Relaxed surfaces of Sn6SiO8 (P63mc)

Miller indices refer to the conventional cell with roughly a = 7.4 Å, c = 12.0 Å. A slab's termination, or an adsorbate's site, needn't be the most stable one. Unless it was free, the lattice is the bulk crystal's, which may come from another functional.

A (10-10) slab (48 O, 6 Si and 36 Sn atoms), relaxed in r2SCAN with the first 34 atoms held:
90
Lattice="7.3213 0 0 0 11.8471 0 0 0 33.1521" pbc="T T F"
O 0 0.524 12.846
Sn 0 8.775 13.331
Sn 0 2.851 13.48
O 0 6.448 13.965
Sn 1.769 11.826 14.498
Sn 5.553 11.826 14.498
O 1.537 2.045 14.632
O 5.784 2.045 14.632
O 0 4.245 15.519
Si 0 5.891 15.519
O 0 11.566 15.519
Sn 3.661 5.902 15.59
O 3.661 7.968 15.858
O 1.346 6.448 16.296
O 5.976 6.448 16.296
Sn 1.766 2.851 16.539
Sn 5.556 2.851 16.539
Sn 1.895 8.775 16.613
Sn 5.426 8.775 16.613
O 2.315 0.524 16.856
O 5.006 0.524 16.856
O 0 2.045 17.294
O 3.661 5.643 17.633
O 3.661 10.169 17.633
Sn 0 11.826 17.562
Si 3.661 11.814 17.633
O 2.123 7.968 18.52
O 5.198 7.968 18.52
Sn 1.892 5.902 18.654
Sn 5.429 5.902 18.654
O 3.661 0.524 19.187
Sn 3.661 8.775 19.672
Sn 3.661 2.851 19.821
O 3.661 6.448 20.306
Sn 3.661 3.167 7.29
O 3.661 5.1 7.975
Sn 1.79 0.292 8.357
Sn 5.531 0.292 8.357
O 2.199 2.323 8.623
O 5.123 2.323 8.623
O 3.661 11.625 9.083
Sn 0 5.822 9.252
Si 3.661 5.583 9.507
O 0 7.888 9.521
O 2.312 6.419 9.949
O 5.01 6.419 9.949
Sn 1.801 8.626 10.252
Sn 5.52 8.626 10.252
O 3.661 4.205 10.415
O 1.337 0.328 10.499
O 5.985 0.328 10.499
Sn 1.977 2.822 10.659
Sn 5.344 2.822 10.659
Sn 3.661 11.514 11.188
O 3.661 1.733 11.29
O 0 5.585 11.316
Si 0 11.686 11.341
O 0 10.065 11.429
O 1.543 7.927 12.197
O 5.779 7.927 12.197
Sn 1.728 5.874 12.429
Sn 5.593 5.874 12.429
Sn 1.933 11.797 20.723
Sn 5.389 11.797 20.723
O 2.118 2.003 20.955
O 5.203 2.003 20.955
O 3.661 4.141 21.723
Si 3.661 5.763 21.811
O 3.661 11.508 21.837
O 0 7.657 21.862
Sn 0 5.59 21.964
Sn 1.684 8.745 22.493
Sn 5.638 8.745 22.493
O 2.324 6.252 22.653
O 4.997 6.252 22.653
O 0 10.129 22.737
Sn 1.859 2.703 22.9
Sn 5.462 2.703 22.9
O 1.349 0.496 23.203
O 5.972 0.496 23.203
O 3.661 1.965 23.631
Si 0 11.507 23.645
Sn 3.661 11.746 23.9
O 0 5.702 24.07
O 1.462 8.247 24.529
O 5.859 8.247 24.529
Sn 1.871 6.216 24.795
Sn 5.451 6.216 24.795
O 0 11.024 25.177
Sn 0 9.091 25.862
